Relaxed structures: amorphous Sb22Ge17Si16Te45

A learned potential made each cell by melting and quenching, and DFT then relaxed it at 0 K.

A cell of the glass, with its volume free (17 Ge, 22 Sb, 16 Si and 45 Te atoms), relaxed in r2SCAN+rVV10:
100
Lattice="14.7075 0 0 0 14.7075 0 0 0 14.7075" pbc="T T T"
Te 11.029 1.981 0.055
Te 3.229 1.513 0.509
Ge 4.329 9.842 0.464
Te 11.478 12.731 0.455
Te 5.457 4.965 0.971
Sb 2.215 8.132 0.999
Te 11.799 9.033 1.015
Te 4.025 12.441 1.126
Ge 9.683 10.766 1.266
Te 0.293 11.053 1.322
Sb 9.43 0.05 1.443
Te 6.619 9.151 1.636
Ge 13.987 3.533 2.049
Te 14.642 0.229 2.183
Te 9.333 4.54 2.274
Te 7.079 1.727 2.497
Ge 13.239 12.672 2.572
Te 13.667 6.189 2.739
Ge 11.636 3.412 3.191
Te 7.111 12.922 3.196
Te 1.876 3.497 3.361
Te 11.27 0.645 3.616
Sb 4.591 4.398 3.626
Ge 2.631 12.39 3.685
Si 6.458 10.537 3.753
Te 9.673 7.538 3.892
Te 4.163 7.2 4.018
Sb 7.543 5.728 4.165
Si 0.624 5.411 4.473
Te 0.616 9.253 4.569
Ge 10.145 11.823 4.595
Te 3.797 0.111 4.674
Si 7.563 1.531 4.926
Te 4.258 10.541 4.92
Si 1.945 7.225 5.219
Ge 12.876 8.382 5.33
Sb 8.467 9.715 5.261
Si 9.719 0.854 5.598
Sb 11.557 4.553 5.671
Ge 13.576 13.157 5.653
Sb 6.392 13.987 5.768
Te 7.32 3.691 6.237
Te 12.15 10.863 6.205
Si 14.138 4.416 6.257
Te 1.241 12.05 6.408
Te 0.369 2.066 6.471
Te 9.403 13.323 6.761
Te 10.913 2.301 7.295
Sb 2.696 14.387 7.301
Si 2.149 6.894 7.534
Si 13.308 7.793 7.713
Te 7.569 8.769 7.702
Sb 3.848 3.173 8.067
Ge 0.054 5.896 8.067
Te 4.397 5.937 8.053
Te 11.196 6.52 8.322
Te 12.862 13.695 8.367
Te 4.285 12.381 8.47
Te 7.312 0.931 8.668
Sb 13.912 1.585 9.001
Te 2.25 8.825 9.21
Si 6.011 2.887 9.591
Sb 0.208 12.125 9.63
Ge 9.494 8.171 9.655
Te 7.361 5.045 9.778
Sb 13.76 9.374 9.801
Te 11.024 10.429 9.814
Ge 5.953 13.728 9.95
Si 2.244 3.352 10.176
Te 7.531 11.688 10.214
Sb 1.558 0.843 10.574
Sb 0.268 5.066 10.568
Te 10.237 14.308 11.229
Te 11.004 3.592 11.306
Ge 1.891 7.175 11.331
Ge 5.417 2.262 11.818
Ge 8.702 4.781 12.016
Te 11.759 7.2 11.986
Ge 3.585 3.861 12.069
Sb 4.352 6.405 12.144
Te 13.748 12.757 12.178
Sb 1.99 11.093 12.348
Si 8.66 12.575 12.293
Sb 4.766 14.399 12.254
Si 9.91 1.69 12.54
Te 7.862 8.914 12.512
Te 4.659 10.254 12.606
Sb 14.289 0.938 12.716
Sb 11.891 9.991 12.686
Te 7.568 2.69 13.324
Sb 0.66 8.664 13.279
Si 9.476 10.666 13.493
Te 7.018 13.653 13.9
Sb 8.303 6.609 14.027
Te 14.458 3.901 14.059
Ge 2.365 3.871 14.205
Si 3.451 6.061 14.615
Si 1.757 12.482 14.58
Si 1.152 0.091 14.68
Sb 11.132 6.484 14.661

A cell of the glass, with its volume free (17 Ge, 22 Sb, 16 Si and 45 Te atoms), relaxed in r2SCAN+rVV10:
100
Lattice="14.8723 0 0 0 14.8723 0 0 0 14.8723" pbc="T T T"
Si 1.61 10.152 0.046
Te 5.712 5.884 0.092
Ge 11.658 13.926 0.47
Si 0.215 3.683 0.675
Sb 14.06 9.27 0.784
Te 10.178 10.293 0.812
Sb 11.949 5.966 0.856
Sb 5.835 8.971 0.939
Te 3.82 1.998 1.052
Ge 3.158 6.264 1.168
Si 12.954 0.927 1.273
Te 10.06 3.923 1.517
Ge 0.378 13.054 1.553
Te 6.397 11.871 1.736
Te 2.507 11.631 1.914
Te 8.098 0.409 1.992
Si 1.525 2.404 2.114
Ge 11.379 12.197 2.139
Si 13.87 4.917 2.246
Ge 13.661 11.392 2.419
Si 11.567 2.227 2.654
Te 5.228 3.659 2.787
Te 8.609 7.281 2.835
Sb 0.027 0.386 2.985
Sb 4.346 14.319 3.082
Sb 11.39 7.517 3.224
Te 0.682 6.364 3.4
Te 4.581 8.191 3.391
Si 10.058 0.691 3.599
Si 12.821 3.735 3.968
Si 6.776 11.503 4.145
Si 10.629 13.332 4.121
Sb 2.054 3.873 4.279
Sb 5.481 1.565 4.748
Ge 6.38 9.276 4.935
Ge 13.942 11.313 4.888
Te 2.776 0.858 5.101
Te 11.394 5.419 5.201
Si 8.31 7.931 5.239
Ge 8.591 12.665 5.2
Te 1.504 12.141 5.483
Te 5.016 12.79 5.471
Te 9.135 1.876 5.604
Te 14.552 2.879 5.597
Te 13.966 8.869 5.76
Te 12.501 13.34 5.804
Sb 10.45 9.207 6.136
Te 7.495 5.899 6.473
Sb 1.973 9.118 6.509
Sb 7.36 14.708 6.533
Te 5.113 9.388 7.225
Te 4.377 3.429 7.333
Te 8.95 11.25 7.352
Te 11.914 2.348 7.941
Si 6.069 7.178 8.125
Ge 1.475 12.658 8.109
Te 1.988 6.56 8.257
Sb 10.693 7.557 8.521
Te 3.827 13.865 8.503
Si 4.328 5.576 8.553
Te 7.719 3.19 8.756
Sb 1.554 1.525 8.935
Te 14.458 14.27 8.882
Sb 13.523 8.244 8.976
Sb 13.181 4.598 9.115
Te 1.65 10.219 9.086
Si 10.056 2.735 9.628
Te 12.865 10.899 9.584
Te 7.037 13.033 9.611
Te 7.211 8.455 9.99
Sb 10.307 9.868 10.224
Te 0.3 3.379 10.76
Te 2.969 0.125 10.906
Sb 6.718 1.516 10.908
Sb 9.566 13.224 10.864
Te 4.278 4.626 10.991
Ge 9.33 0.97 11.073
Te 11.135 4.576 11.051
Ge 1.874 6.017 11.268
Ge 8.039 6.215 11.35
Te 13.526 7.361 11.746
Sb 5.411 11.897 11.715
Te 3.697 8.32 12.192
Ge 5.698 6.515 12.42
Ge 11.319 8.664 12.409
Te 1.718 11.528 12.788
Te 7.534 10.654 13.119
Sb 12.479 12.742 13.075
Te 7.344 3.064 13.306
Ge 8.325 13.196 13.295
Te 5.88 14.203 13.311
Te 1.082 0.715 13.536
Sb 9.941 1.993 13.465
Te 9.35 7.287 13.502
Sb 13.59 2.242 13.983
Ge 0.097 13.19 13.958
Si 12.168 10.281 14.084
Te 1.362 5.467 14.173
Ge 3.328 8.462 14.811
Si 9.471 14.694 14.824

A cell of the glass, with its volume free (17 Ge, 22 Sb, 16 Si and 45 Te atoms), relaxed in r2SCAN+rVV10:
100
Lattice="14.7783 0 0 0 14.7783 0 0 0 14.7783" pbc="T T T"
Te 6.471 10.6 0.095
Te 1.338 6.586 0.336
Te 10.187 13.714 0.463
Ge 4.339 13.919 0.469
Si 4.55 9.017 0.599
Ge 11.35 11.368 0.639
Sb 0.955 3.881 1.31
Sb 11.077 7.033 1.304
Te 2.419 10.262 1.288
Si 5.427 12.21 1.774
Sb 3.808 1.353 1.856
Te 13.008 1.507 1.898
Ge 14.772 14.287 1.869
Te 8.925 1.946 2.089
Te 13.304 8.688 2.303
Ge 14.332 11.839 2.359
Te 5.103 7.572 2.632
Sb 11.696 4.762 2.929
Sb 6.927 3.719 2.96
Te 7.506 13.016 2.962
Sb 0.971 7.204 3.123
Te 9.123 8.038 3.079
Si 3.882 11.136 3.145
Ge 1.982 0.042 3.219
Si 14.282 5.002 3.163
Te 2.891 4.485 3.312
Te 11.801 11.944 3.303
Ge 5.414 1.757 3.993
Si 2.737 12.796 4.311
Si 4.999 9.446 4.387
Te 10.369 14.222 4.706
Sb 12.18 8.807 4.935
Ge 6.368 14.414 4.867
Sb 11.768 1.893 4.96
Ge 11.505 6.139 5.216
Ge 9.068 6.523 5.301
Te 7.247 10.247 5.317
Sb 1.434 1.589 5.395
Sb 0.441 4.346 5.502
Te 0.649 11.94 5.491
Sb 7.932 4.118 5.623
Si 4.006 2.762 5.704
Te 5.264 5.033 5.989
Te 13.691 0.289 6.129
Te 14.614 7.957 6.108
Te 4.409 13.146 6.174
Sb 3.73 8.453 6.467
Si 1.541 9.793 6.531
Te 8.044 0.305 6.878
Te 12.65 4.472 6.913
Te 10.485 11.504 7.009
Sb 7.669 8.029 7.088
Sb 2.17 0.226 7.914
Te 4.519 1.757 8.071
Si 9.321 13.322 8.311
Ge 9.637 9.384 8.353
Te 0.972 6.208 8.742
Sb 5.094 9.839 8.731
Te 9.426 3.91 8.791
Te 11.708 7.801 8.789
Ge 1.412 10.226 8.877
Te 0.129 1.98 9.062
Te 10.938 0.336 9.227
Te 13.909 11.398 9.191
Sb 2.635 4.112 9.669
Te 4.817 5.985 9.692
Sb 3.287 11.976 9.652
Te 7.71 12.312 9.998
Te 8.432 6.27 10.179
Si 1.622 8.191 10.185
Si 12.792 9.477 10.347
Si 8.943 10.149 10.527
Ge 4.039 8.288 10.751
Sb 11.247 3.541 10.966
Te 6.843 2.651 11.144
Sb 12.343 13.695 11.344
Ge 13.912 5.294 11.376
Ge 0.89 1.75 11.566
Te 3.199 0.538 11.785
Te 7.408 8.732 11.837
Te 14.47 8.254 11.923
Te 11.051 10.423 11.945
Sb 6.276 5.219 12.187
Sb 10.501 6.034 12.22
Te 1.523 4.277 12.347
Te 2.823 11.275 12.387
Sb 9.796 14.254 12.502
Ge 13.898 0.636 12.846
Ge 10.461 1.983 13.046
Te 3.824 7.507 13.434
Si 2.584 13.563 13.523
Si 6.477 2.104 13.562
Te 6.357 14.375 13.644
Te 13.009 4.686 14.019
Si 12.583 2.138 14.175
Te 8.655 5.421 14.343
Te 13.95 11.59 14.272
Si 0.34 13.896 14.288
Ge 8.622 2.769 14.44
Te 4.83 3.75 14.46

A cell of the glass, with its volume free (17 Ge, 22 Sb, 16 Si and 45 Te atoms), relaxed in r2SCAN+rVV10:
100
Lattice="14.7825 0 0 0 14.7825 0 0 0 14.7825" pbc="T T T"
Si 0.379 11.996 0.07
Te 2.154 2.613 0.211
Ge 14.125 14.189 0.238
Si 5.722 1.24 0.348
Te 4.469 13.882 0.536
Si 6.789 7.571 0.676
Te 11.514 14.225 0.724
Sb 2.108 6.851 0.77
Te 11.058 4.155 0.891
Sb 9.354 9.773 1.149
Te 8.105 1.397 1.41
Si 4.238 2.553 1.596
Ge 4.965 8.576 1.849
Te 13.022 6.712 1.921
Sb 2.171 11.334 1.866
Sb 7.355 11.763 1.862
Si 5.478 4.489 1.995
Te 0.689 0.608 2.101
Si 8.528 7.455 2.239
Sb 13.066 9.523 2.279
Ge 9.516 5.256 2.725
Ge 7.557 3.628 2.985
Te 0.918 9.202 3.229
Ge 11.829 14.538 3.334
Te 0.873 4.418 3.418
Te 4.479 6.364 3.407
Te 5.506 10.497 3.554
Te 14.042 13.217 3.597
Te 4.023 1.307 3.785
Te 10.3 10.982 3.929
Sb 11.747 2.354 4.151
Te 7.684 7.615 4.662
Si 2.447 3.043 4.835
Te 7.651 14.132 4.894
Si 14.02 3.285 5.021
Ge 10.248 13.458 5.002
Sb 10.721 6.119 5.106
Sb 8.057 2.233 5.404
Ge 9.054 9.592 5.764
Sb 13.481 10.744 5.935
Te 0.803 1.635 6.165
Sb 4.153 4.46 6.18
Te 3.367 8.459 6.163
Te 1.205 12.137 6.205
Sb 13.313 5.366 6.36
Te 4.239 13.661 6.59
Sb 10.764 1.288 6.698
Te 8.953 4.934 7.004
Ge 11.637 12.514 6.957
Te 11.009 8.569 7.249
Sb 7.337 10.995 7.226
Si 1.973 10.117 7.497
Sb 2.476 6.254 7.7
Ge 6.739 14.069 7.823
Te 6.677 2.074 7.97
Sb 3.751 2.173 7.971
Te 12.791 14.615 8.002
Te 14.482 9.133 8.113
Si 10.37 3.295 8.372
Ge 9.703 11.831 8.385
Si 12.453 4.298 8.566
Te 7.336 8.861 9.034
Si 3.563 13.172 8.951
Sb 4.864 5.952 9.384
Te 3.449 10.705 9.506
Te 1.464 14.453 9.517
Te 14.077 2.844 9.79
Sb 10.09 9.564 9.782
Te 9.269 14.003 9.766
Te 12.335 6.296 10.11
Ge 8.867 2.63 10.318
Te 3.474 3.681 10.347
Ge 0.251 11.093 10.448
Te 5.332 14.177 10.453
Ge 0.111 5.317 10.783
Ge 7.454 12.383 10.946
Te 12.418 11.763 10.995
Te 8.235 5.193 11.198
Te 0.751 8.592 11.564
Te 4.554 7.617 11.657
Sb 2.117 0.088 12.279
Te 10.814 2.26 12.282
Ge 11.362 5.112 12.533
Te 14.158 0.588 12.716
Te 5.979 2.091 12.766
Te 1.854 12.03 12.768
Te 11.284 8.158 13.114
Si 7.334 4.167 13.316
Te 14.064 4.514 13.346
Sb 3.537 5.563 13.34
Si 13.796 8.475 13.331
Te 8.115 13.29 13.379
Sb 11.287 11.046 13.48
Te 7.76 8.927 13.575
Sb 5.981 11.644 14.139
Ge 9.21 2.988 14.297
Si 14.478 6.682 14.605
Si 13.536 10.37 14.621
Ge 5.882 5.519 14.666
Sb 3.232 9.38 14.739

A cell of the glass, with its volume free (17 Ge, 22 Sb, 16 Si and 45 Te atoms), relaxed in r2SCAN+rVV10:
100
Lattice="14.8136 0 0 0 14.8136 0 0 0 14.8136" pbc="T T T"
Si 5.545 5.923 0.04
Te 3.461 2.562 0.362
Te 14.582 14.043 0.38
Si 5.782 3.59 0.453
Te 1.953 10.73 0.9
Sb 11.897 0.172 1.089
Te 13.812 5.357 1.341
Te 6.82 9.299 1.406
Sb 4.632 0.216 1.601
Sb 0.248 2.834 1.862
Si 6.498 6.85 1.922
Sb 8.794 0.878 2.141
Si 0.318 12.247 2.075
Te 8.547 5.409 2.265
Sb 2.42 6.493 2.305
Te 13.103 10.855 2.51
Sb 6.885 3.094 2.817
Sb 2.042 0.475 2.923
Ge 2.386 9.15 3.003
Sb 7.258 13.356 3.016
Ge 12.883 1.778 3.09
Sb 9.354 11.373 3.064
Sb 11.633 13.098 3.243
Te 11.147 3.665 3.644
Te 4.853 6.089 3.695
Ge 1.627 4.084 3.893
Te 10.832 7.984 3.873
Te 4.411 10.357 4.193
Te 1.118 13.057 4.347
Te 3.542 2.267 4.481
Sb 12.797 5.861 4.556
Te 0.328 8.582 4.66
Ge 12.214 0.274 5
Sb 9.616 1.216 5.183
Si 8.133 13.854 5.473
Si 9.067 11.699 5.654
Te 14.715 3.51 5.798
Te 5.669 14.07 6.056
Te 7.467 9.881 6.153
Te 7.981 5.877 6.344
Sb 9.856 8.023 6.506
Si 3.806 9.548 6.485
Te 11.357 11.333 6.736
Si 1.54 9.146 6.761
Sb 4.583 7.076 7.085
Ge 10.776 3.389 7.172
Te 11.923 5.88 7.235
Sb 13.595 0.005 7.297
Te 6.471 2.819 7.463
Te 2.513 0.859 7.613
Te 0.334 11.2 7.665
Ge 1.72 4.008 7.822
Si 5.085 0.782 7.994
Te 1.953 7.054 8.219
Si 11.571 13.41 8.198
Te 4.375 11.117 8.409
Te 9.473 14.741 8.392
Ge 12.6 2.158 8.496
Si 7.766 6.159 8.868
Ge 14.476 3.596 9.267
Te 6.13 8.101 9.267
Si 2.12 11.91 9.322
Te 13.755 8.084 9.402
Si 2.635 14.215 9.69
Sb 9.822 3.347 9.765
Sb 6.985 3.918 10.017
Te 9.631 7.424 10.095
Te 5.18 14.316 10.232
Ge 13.493 5.644 10.367
Ge 11.238 1.101 10.509
Te 12.539 12.898 10.495
Te 8.535 11.193 10.569
Te 3.568 4.578 10.731
Ge 11.033 5.379 10.939
Sb 1.114 8.588 11.291
Ge 0.389 2.715 11.49
Ge 4.689 7.573 11.648
Te 1.227 11.354 11.619
Te 1.452 0.266 11.778
Ge 10.332 12.56 11.926
Te 9.073 0.091 12.186
Te 11.955 9.089 12.255
Te 4.85 10.319 12.322
Ge 4.208 1.101 12.647
Ge 14.43 5.882 12.593
Si 7.26 10.629 12.678
Sb 1.861 4.448 12.937
Te 7.064 6.626 12.898
Te 12.989 2.185 12.95
Te 6.993 2.554 13.338
Te 10.565 5.315 13.562
Sb 14.272 8.313 13.643
Si 12.941 4.581 13.887
Si 8.002 8.827 13.979
Te 4.272 13.561 14.052
Ge 9.545 1.877 14.159
Te 3.4 7.162 14.412
Te 7.64 12.456 14.408
Sb 10.437 11.849 14.527
Sb 10.51 8.937 14.697

A cell of the glass, with its volume free (17 Ge, 22 Sb, 16 Si and 45 Te atoms), relaxed in r2SCAN+rVV10:
100
Lattice="14.7696 0 0 0 14.7696 0 0 0 14.7696" pbc="T T T"
Te 7.574 11.715 0.103
Ge 10.73 0.449 0.227
Sb 6.137 14.196 0.318
Sb 5.161 8.779 0.652
Ge 0.675 4.043 1.109
Si 11.79 9.794 1.095
Si 8.351 0.552 1.186
Si 2.848 7.487 1.167
Ge 14.466 1.801 1.399
Si 0.923 8.904 1.508
Te 6.698 6.592 1.774
Te 7.29 2.741 1.934
Te 11.305 12.181 1.939
Si 8.793 7.942 2.074
Sb 1.619 0.136 2.201
Te 1.901 11.087 2.337
Ge 8.705 11.793 2.49
Te 12.405 1.205 2.901
Te 11.498 4.857 2.88
Te 5.533 13.817 3.081
Si 8.045 14.022 3.133
Ge 2.014 4.121 3.162
Ge 12.082 8.739 3.236
Sb 3.605 1.964 3.275
Te 5.407 9.856 3.338
Te 3.337 6.36 3.396
Te 14.478 7.747 3.445
Si 7.91 9.663 3.445
Si 10.435 7.012 3.455
Sb 9.356 3.089 3.964
Sb 14.643 14.423 4.459
Sb 11.644 10.871 4.8
Te 0.101 4.112 4.942
Te 7.58 4.928 5.175
Sb 14.413 11.078 5.35
Te 2.622 13.405 5.404
Te 8.533 0.091 5.471
Ge 9.406 6.775 5.594
Si 2.974 1.135 5.705
Te 8.367 9.157 5.929
Te 11.65 3.466 6.119
Te 2.609 9.629 6.119
Sb 11.25 14.234 6.261
Ge 1.058 6.297 6.425
Sb 0.524 1.733 6.455
Te 3.693 5.467 6.864
Te 12.844 9.213 6.986
Te 4.935 1.572 7.233
Sb 4.651 8.203 7.395
Te 5.663 12.016 7.417
Sb 10.907 5.882 7.67
Ge 2.961 11.814 7.727
Te 14.187 12.812 7.917
Te 10.122 12.35 8.117
Te 11.371 1.556 8.173
Sb 8.765 4.094 8.483
Si 12.342 11.216 8.59
Si 5.506 14.241 8.605
Te 0.26 5.169 8.773
Te 7.837 0.265 9.125
Te 6.753 6.03 9.103
Si 2.699 5.436 9.275
Te 9.987 8.437 9.356
Te 0.799 8.932 9.652
Sb 3.361 7.878 10.051
Te 1.245 0.747 10.266
Ge 8.552 11.319 10.522
Sb 13.512 14.278 10.505
Te 3.656 3.584 10.611
Si 7.994 7.559 10.699
Sb 1.973 11.234 10.836
Sb 12.299 7.889 10.938
Ge 12.539 10.6 10.937
Te 4.5 14.02 10.9
Ge 9.697 4.132 10.998
Te 12.319 4.086 11.049
Te 6.675 9.545 11.437
Si 14.34 12.069 11.637
Sb 7.419 13.694 11.561
Ge 1.224 3.086 11.783
Te 10.207 0.112 12.119
Ge 8.831 6.015 12.318
Si 9.115 2.345 12.435
Te 10.557 11.466 12.358
Te 6.646 2.268 12.537
Te 0.636 6.266 12.619
Te 4.974 6.616 12.762
Te 2.739 9.978 13.309
Sb 11.052 6.916 13.429
Si 12.699 3.66 13.552
Te 13.832 1.349 13.668
Sb 6.927 4.877 13.967
Ge 2.792 5.912 14.049
Te 14.332 12.238 14.224
Te 2.722 3.25 14.341
Sb 13.931 9.387 14.348
Te 10.355 3.192 14.596
Sb 9.603 9.085 14.626
Ge 2.341 12.281 14.694
Ge 13.79 5.619 14.761
